Relaxed point defects in Sc3TaC3 (P21/m)

Each is one defect in a periodic cell, named by the atoms that it adds and removes. Nearby atoms may have rearranged, and its site needn't be the most stable one. Unless it was free, the lattice is the bulk crystal's, which may come from another functional.

O in place of one C atom (C35OSc36Ta12), relaxed in r2SCAN+rVV10:
84
Lattice="-6.53 0 9.1333 6.5253 9.6943 0.054 13.06 19.3886 -18.2665" pbc="T T T"
Sc 15.612 23.433 -17.081
Ta 10.598 18.579 -14.805
C 12.154 20.196 -14.841
Sc 13.859 21.823 -14.758
C 15.557 23.429 -14.771
C 15.557 26.658 -14.764
Ta 8.991 16.957 -12.571
C 10.56 18.58 -12.577
Sc 12.24 20.196 -12.602
Sc 12.24 23.43 -12.597
C 13.972 21.79 -12.496
Ta 15.524 23.417 -12.536
C 13.957 25.036 -12.501
Sc 7.449 12.102 -10.37
Sc 7.438 15.337 -10.361
Sc 7.438 18.576 -10.356
C 8.96 13.675 -10.298
C 8.96 16.951 -10.299
Sc 10.504 18.576 -10.265
C 8.959 20.196 -10.298
Sc 10.504 21.817 -10.265
Sc 9.085 20.196 -7.951
Sc 9.08 13.734 -7.936
Sc 9.082 16.96 -7.948
C 10.625 18.578 -7.9
Sc 12.147 20.196 -7.858
C 10.625 21.815 -7.9
Sc 12.152 23.437 -7.865
C 10.625 25.049 -7.914
Sc 12.141 26.662 -7.859
Ta 4.095 8.864 -5.715
C 5.638 10.502 -5.717
Ta 4.095 12.14 -5.715
C 5.628 13.727 -5.709
C 5.626 16.971 -5.709
Sc 7.348 12.118 -5.602
C 9.027 13.735 -5.631
Sc 7.342 15.35 -5.605
C 9.027 16.964 -5.638
Sc 7.329 18.57 -5.625
C 9.016 20.196 -5.629
Ta 10.589 25.047 -5.634
Sc 5.711 10.502 -3.474
Sc 5.712 13.731 -3.463
Sc 5.71 16.963 -3.464
Ta 8.998 20.196 -3.549
Ta 2.461 4.047 -3.438
C 4.019 8.907 -3.44
C 4.019 12.098 -3.44
C 7.425 12.12 -3.365
C 4.03 15.343 -3.44
C 7.427 15.357 -3.368
Ta 8.994 16.976 -3.403
C 7.442 18.603 -3.363
Sc 0.908 2.429 -1.223
C 2.43 4.053 -1.166
Sc 0.908 5.667 -1.228
C 2.43 7.329 -1.165
Sc 0.919 8.902 -1.237
Sc 3.962 8.895 -1.124
O 2.433 10.502 -1.076
Sc 3.962 12.109 -1.124
Sc 3.973 15.339 -1.131
Sc 2.55 7.27 1.198
C 4.078 8.902 1.197
Sc 2.554 10.502 1.241
C 4.078 12.102 1.197
C 4.095 15.344 1.219
Sc 5.618 10.502 1.281
Sc 5.611 13.731 1.275
Sc 5.622 16.956 1.268
C -0.904 4.033 3.425
C -0.902 7.277 3.425
Ta -2.462 2.425 3.462
Sc 0.812 5.654 3.528
Sc 0.818 8.886 3.531
C 2.495 10.502 3.504
Ta 4.059 15.346 3.499
Ta -4.07 0.808 5.698
C -2.5 2.424 5.69
C -2.5 5.661 5.693
Sc -0.818 7.273 5.67
C 0.895 8.884 5.768
Sc -2.557 5.665 8.002
